Relaxed point defects in InSn7 (P-43m)

Each is one defect in a periodic cell, named by the atoms that it adds and removes. Nearby atoms may have rearranged, and its site needn't be the most stable one. Unless it was free, the lattice is the bulk crystal's, which may come from another functional.

One In vacancy (In5Sn42), relaxed in r2SCAN:
47
Lattice="-6.5632 0 -13.1263 -13.1263 -6.5632 -6.5632 -13.1263 6.5632 -6.5632" pbc="T T T"
Sn -29.618 -0.012 -22.968
Sn -24.489 -1.759 -21.302
Sn -27.889 1.607 -21.349
Sn -22.754 -3.486 -19.742
In -26.112 0.012 -19.739
Sn -22.733 3.518 -19.692
Sn -24.468 1.782 -18.18
Sn -18.466 -5.326 -18.149
Sn -21.331 -1.654 -18.049
Sn -18.103 1.688 -18.023
Sn -19.747 -3.365 -16.416
Sn -23.028 0.027 -16.445
Sn -16.43 -0.004 -16.421
Sn -13.144 3.284 -16.409
Sn -19.722 3.385 -16.408
Sn -18.084 -1.681 -14.796
Sn -11.461 -1.596 -14.77
Sn -21.376 1.674 -14.806
Sn -24.982 -1.2 -14.672
Sn -14.749 1.596 -14.744
Sn -18.1 4.962 -14.674
In -19.726 -0.001 -13.186
Sn -16.408 -3.302 -13.126
In -13.09 -0.001 -13.067
Sn -16.408 3.27 -13.126
Sn -7.834 -1.2 -11.581
Sn -14.716 4.962 -11.579
Sn -14.732 -1.681 -11.456
Sn -21.355 -1.596 -11.483
Sn -18.067 1.596 -11.508
Sn -11.44 1.674 -11.447
Sn -13.069 -3.365 -9.836
Sn -16.386 -0.004 -9.832
Sn -9.788 0.027 -9.807
Sn -19.672 3.284 -9.844
Sn -13.094 3.385 -9.845
Sn -11.485 -1.654 -8.204
Sn -14.713 1.688 -8.23
Sn -14.35 -5.326 -8.103
Sn -8.348 1.782 -8.072
In -13.126 0.016 -6.563
Sn -10.083 3.518 -6.56
Sn -10.062 -3.486 -6.511
In -6.704 0.012 -6.513
Sn -8.327 -1.759 -4.951
Sn -4.927 1.607 -4.904
Sn -3.198 -0.012 -3.285
